Relaxed structures: R3m NiS(02-21) on R-3 ZnPtF6(01-12)

3 cells of NiS(02-21) on 4 of ZnPtF6(01-12), with [2-1-10] along [2-1-10]; the film is strained by +4.5% and +3.1% in the plane and −3.1% along its normal. The learned potential PET-MAD placed the film on the substrate, for up to three pairs of terminations. DFT then relaxed up to 6 Å on each side of the interface, with the rest of the substrate held and the rest of the film rigid, and the same atoms of each slab alone.

The interface (120 F, 45 Ni, 20 Pt, 45 S and 20 Zn atoms), relaxed in r2SCAN+rVV10:
250
Lattice="-9.7692 0 0 -4.8846 -10.7705 0 0 0 43.2" pbc="T T F"
F -11.487 -5.864 6.562
F -6.603 -5.864 6.562
F -6.603 -0.479 6.562
F -1.718 -0.479 6.562
F -13.78 -10.469 7.734
F -8.896 -10.469 7.734
F -13.07 -7.772 7.714
F -8.186 -7.772 7.714
F -8.896 -5.084 7.734
F -4.011 -5.084 7.734
F -8.186 -2.386 7.714
F -3.301 -2.386 7.714
Pt -12.214 -6.109 8.288
Pt -7.329 -6.109 8.288
Pt -7.329 -0.724 8.288
Pt -2.444 -0.724 8.288
Zn -9.69 -8.825 8.473
Zn -4.805 -8.825 8.473
Zn -9.69 -3.44 8.473
Zn -4.805 -3.44 8.473
F -11.373 -9.819 8.842
F -6.488 -9.819 8.842
F -10.642 -7.134 8.818
F -5.757 -7.134 8.818
F -11.373 -4.434 8.842
F -6.488 -4.434 8.842
F -5.757 -1.749 8.818
F -0.873 -1.749 8.818
F -8.093 -6.392 10.109
F -3.208 -6.392 10.109
F -8.093 -1.006 10.109
F -3.208 -1.006 10.109
F -13.809 -9.085 10.26
F -8.924 -9.085 10.26
F -8.924 -3.7 10.26
F -4.04 -3.7 10.26
F -11.328 -8.353 11.384
F -6.443 -8.353 11.384
F -10.567 -5.622 11.402
F -5.683 -5.622 11.402
F -6.443 -2.967 11.384
F -1.558 -2.967 11.384
F -5.683 -0.237 11.402
F -0.798 -0.237 11.402
Pt -9.762 -9.336 12.002
Pt -4.877 -9.336 12.002
Zn -12.22 -6.64 11.959
Zn -7.335 -6.64 11.959
Pt -9.762 -3.951 12.002
Pt -4.877 -3.951 12.002
Zn -7.335 -1.255 11.959
Zn -2.45 -1.255 11.959
F -13.065 -10.307 12.577
F -8.18 -10.307 12.577
F -8.972 -7.652 12.562
F -4.087 -7.652 12.562
F -8.18 -4.922 12.577
F -3.296 -4.922 12.577
F -8.972 -2.267 12.562
F -4.087 -2.267 12.562
F -10.561 -9.584 13.754
F -5.676 -9.584 13.754
F -11.42 -6.878 13.821
F -6.535 -6.878 13.821
F -10.561 -4.198 13.754
F -5.676 -4.198 13.754
F -6.535 -1.493 13.821
F -1.651 -1.493 13.821
F -13.009 -8.81 15.013
F -8.124 -8.81 15.013
F -8.916 -6.154 14.998
F -4.031 -6.154 14.998
F -8.124 -3.424 15.013
F -3.24 -3.424 15.013
F -8.916 -0.769 14.998
F -4.031 -0.769 14.998
Zn -9.769 -9.816 15.589
Zn -4.885 -9.816 15.589
Pt -12.212 -7.123 15.589
Pt -7.327 -7.123 15.589
Zn -9.769 -4.431 15.589
Zn -4.885 -4.431 15.589
Pt -7.327 -1.738 15.589
Pt -2.442 -1.738 15.589
F -10.623 -8.092 16.181
F -5.738 -8.092 16.181
F -11.414 -5.437 16.166
F -6.529 -5.437 16.166
F -10.623 -2.707 16.181
F -5.738 -2.707 16.181
F -6.529 -0.051 16.166
F -1.645 -0.051 16.166
F -13.862 -10.048 17.425
F -8.978 -10.048 17.425
F -13.003 -7.368 17.357
F -8.118 -7.368 17.357
F -8.978 -4.663 17.425
F -4.093 -4.663 17.425
F -8.118 -1.983 17.357
F -3.234 -1.983 17.357
F -11.358 -9.325 18.602
F -6.473 -9.325 18.602
F -10.567 -6.594 18.617
F -5.682 -6.594 18.617
F -11.358 -3.939 18.602
F -6.473 -3.939 18.602
F -5.682 -1.209 18.617
F -0.797 -1.209 18.617
Pt -9.776 -10.296 19.183
Pt -4.895 -10.295 19.166
Zn -12.216 -7.592 19.166
Zn -7.338 -7.586 19.152
Pt -9.774 -4.901 19.183
Pt -4.886 -4.908 19.2
Zn -2.442 -2.221 19.188
Zn -7.292 -2.233 19.29
F -8.972 -8.617 19.746
F -4.084 -8.622 19.74
F -9.001 -3.209 19.727
F -8.18 -5.856 19.756
F -3.3 -5.873 19.773
F -4.079 -3.231 19.771
F -8.216 -0.5 19.774
F -3.322 -0.507 19.775
F -5.773 -10.54 20.885
F -6.514 -7.915 20.924
F -10.567 -10.512 20.956
F -11.426 -7.752 20.992
F -10.562 -5.114 20.954
F -5.606 -5.137 20.994
F -6.631 -2.363 21.143
F -1.698 -2.376 21.076
F -8.956 -7.06 22.024
F -13.089 -9.757 22.167
F -8.19 -9.735 22.244
F -4.05 -7.069 22.195
F -8.329 -4.119 22.21
F -3.323 -4.314 22.252
F -4.076 -1.648 22.302
F -9.027 -1.53 22.414
Zn -5.055 -10.63 22.682
Pt -12.25 -8.087 22.726
Pt -7.394 -7.995 22.66
Zn -9.841 -10.743 22.819
Zn -9.752 -5.38 22.791
Pt -2.498 -2.661 22.833
Zn -4.871 -5.35 22.981
Pt -7.502 -2.581 23.054
F -6.581 -6.316 23.167
F -5.819 -8.957 23.33
F -11.409 -6.438 23.337
F -10.668 -9.045 23.367
F -10.76 -3.718 23.451
F -1.661 -0.995 23.484
F -5.96 -3.696 23.572
F -6.515 -0.944 23.658
F -13.071 -8.593 24.421
F -8.258 -7.966 24.392
F -8.662 -5.404 24.404
F -3.317 -2.989 24.573
S -8.65 -2.632 25.215
S -4.197 -5.874 25.359
S -8.846 -10.387 25.516
Ni -2.566 -4.468 25.862
S -5.481 -9.573 26.084
Ni -7.541 -8.739 26.055
S -10.701 -5.719 26.226
Ni -8.599 -4.843 26.191
Ni -7.412 -1.303 26.239
Ni -13.382 -8.154 26.278
S -5.528 -2.415 26.325
Ni -9.96 -1.242 26.427
Ni -5.705 -4.706 26.538
Ni -10.03 -9.107 26.717
Ni -3.567 -1.385 26.703
S -11.999 -10.001 26.801
S -7.149 -6.549 26.842
S -1.822 -2.775 26.938
Ni -6.64 -10.089 27.815
Ni -11.653 -6.527 27.929
Ni -6.731 -3.006 28
S -8.566 -4.236 28.279
S -3.633 -7.747 28.375
S -10.004 -7.858 28.485
S -9.9 -0.635 28.526
S -5.121 -4.341 28.609
S -3.435 -0.485 28.648
Ni -5.534 -6.557 28.828
Ni -10.378 -2.945 28.819
Ni -3.106 -2.949 28.841
Ni -12.849 -10.08 28.855
Ni -10.263 -10.142 28.935
Ni -8.05 -6.531 28.852
S -6.744 -8.412 29.331
S -11.647 -4.823 29.365
S -6.747 -1.239 29.353
Ni -11.586 -8.345 30.125
Ni -6.687 -4.783 30.182
Ni -1.869 -1.171 30.169
S -13.246 -9.69 30.997
S -9.99 -9.7 31.001
S -8.361 -6.1 30.997
S -5.105 -6.11 31.001
S -9.99 -2.52 31.001
S -3.477 -2.51 30.997
Ni -7.997 -8.503 31.262
Ni -5.464 -8.508 31.263
Ni -10.348 -4.918 31.263
Ni -3.112 -4.912 31.262
Ni -7.997 -1.322 31.262
Ni -5.464 -1.328 31.263
S -6.734 -10.33 31.761
S -11.618 -6.74 31.761
S -6.734 -3.15 31.761
Ni -11.618 -10.287 32.508
Ni -6.734 -6.697 32.508
Ni -1.849 -3.106 32.508
S -8.328 -8.029 33.409
S -5.138 -8.03 33.412
S -10.023 -4.44 33.412
S -3.443 -4.439 33.409
S -8.328 -0.848 33.409
S -5.138 -0.85 33.412
Ni -8.024 -10.416 33.712
Ni -5.442 -10.415 33.713
Ni -10.327 -6.824 33.713
Ni -3.139 -6.826 33.712
Ni -8.024 -3.236 33.712
Ni -5.442 -3.234 33.713
S -11.618 -8.624 34.024
S -6.734 -5.034 34.024
S -1.849 -1.444 34.024
Ni -6.734 -8.662 35.026
Ni -11.618 -5.072 35.026
Ni -6.734 -1.482 35.026
Ni -12.901 -8.893 35.759
Ni -10.337 -8.89 35.762
Ni -8.016 -5.303 35.759
Ni -5.452 -5.3 35.762
Ni -10.337 -1.71 35.762
Ni -3.132 -1.713 35.759
S -8.415 -10.011 35.876
S -5.052 -10.012 35.877
S -9.936 -6.422 35.877
S -3.531 -6.421 35.876
S -8.415 -2.83 35.876
S -5.052 -2.832 35.877
S -11.617 -10.487 36.379
S -6.732 -6.897 36.379
S -1.848 -3.307 36.379

The strained slab of R3m NiS(02-21) alone (45 Ni and 45 S atoms), relaxed in r2SCAN+rVV10:
90
Lattice="-9.7692 0 0 -4.8846 -10.7705 0 0 0 24" pbc="T T F"
S -4.493 -9.845 6.601
S -9.378 -6.255 6.599
S -4.493 -2.665 6.596
S -7.833 -9.21 7.044
S -2.948 -5.62 7.044
S -7.833 -2.032 7.044
Ni -5.843 -8.382 7.23
Ni -10.728 -4.792 7.231
Ni -5.844 -1.204 7.229
Ni -9.705 -8.169 7.529
Ni -4.819 -4.578 7.529
Ni -9.704 -0.989 7.531
S -11.065 -9.882 7.665
Ni -12.912 -8.671 7.694
S -6.181 -6.29 7.666
Ni -8.03 -5.079 7.693
S -1.298 -2.7 7.667
Ni -3.147 -1.491 7.693
Ni -6.895 -10.007 8.801
Ni -11.78 -6.418 8.801
Ni -6.896 -2.828 8.802
S -3.599 -7.713 9.568
S -10.109 -7.587 9.617
S -8.484 -4.123 9.569
S -5.224 -3.996 9.617
S -3.599 -0.532 9.568
S -0.341 -0.405 9.618
Ni -10.492 -9.973 9.84
Ni -5.607 -6.382 9.84
Ni -10.492 -2.793 9.841
Ni -13.094 -9.962 9.917
Ni -8.209 -6.372 9.917
Ni -3.324 -2.782 9.917
S -6.884 -8.254 10.3
S -11.769 -4.665 10.301
S -6.884 -1.074 10.3
Ni -11.768 -8.218 11.177
Ni -6.883 -4.628 11.178
Ni -1.999 -1.038 11.177
S -13.396 -9.553 12.009
S -10.14 -9.563 12.013
S -8.512 -5.963 12.009
S -5.256 -5.973 12.013
S -10.14 -2.383 12.013
S -3.627 -2.373 12.009
Ni -8.147 -8.366 12.274
Ni -5.614 -8.371 12.275
Ni -10.499 -4.781 12.275
Ni -3.262 -4.775 12.274
Ni -8.147 -1.185 12.274
Ni -5.614 -1.191 12.275
S -6.884 -10.193 12.773
S -11.769 -6.603 12.773
S -6.884 -3.013 12.773
Ni -11.769 -10.15 13.52
Ni -6.884 -6.559 13.52
Ni -2 -2.969 13.52
S -8.478 -7.891 14.421
S -5.289 -7.893 14.424
S -10.173 -4.303 14.424
S -3.594 -4.301 14.421
S -8.478 -0.711 14.421
S -5.289 -0.713 14.424
Ni -8.174 -10.279 14.724
Ni -5.593 -10.277 14.725
Ni -10.477 -6.687 14.725
Ni -3.289 -6.689 14.724
Ni -8.174 -3.099 14.724
Ni -5.593 -3.097 14.725
S -11.768 -8.487 15.036
S -6.884 -4.897 15.036
S -1.999 -1.307 15.036
Ni -6.884 -8.525 16.038
Ni -11.769 -4.935 16.038
Ni -6.884 -1.345 16.038
Ni -13.051 -8.756 16.772
Ni -10.487 -8.753 16.774
Ni -8.167 -5.166 16.772
Ni -5.603 -5.163 16.774
Ni -3.282 -1.576 16.772
Ni -0.718 -1.573 16.774
S -8.566 -9.874 16.888
S -5.202 -9.875 16.89
S -10.087 -6.285 16.89
S -3.681 -6.284 16.888
S -8.566 -2.693 16.888
S -5.202 -2.695 16.89
S -11.767 -10.35 17.391
S -6.883 -6.76 17.391
S -1.998 -3.169 17.391
